Relaxed crystal structures

TaMoO4 (P2/c), relaxed in r2SCAN+U:
{"group": "P2/c", "cell": {"a": 4.762, "b": 5.787, "c": 5.165, "beta": 90.33}, "sites": [["Mo", "2f", 0.5, 0.6513, 0.25], ["Ta", "2e", 0, 0.163, 0.25], ["O", "4g", 0.2175, 0.8908, 0.4292], ["O", "4g", 0.2582, 0.376, 0.4029]]}

ScTaO4 (P2/c), no spin, relaxed in r2SCAN+U:
{"group": "P2/c", "cell": {"a": 4.807, "b": 5.69, "c": 5.11, "beta": 91.42}, "sites": [["Sc", "2f", 0.5, 0.6771, 0.25], ["Ta", "2e", 0, 0.1778, 0.25], ["O", "4g", 0.2176, 0.8932, 0.4354], ["O", "4g", 0.2643, 0.3841, 0.4056]]}
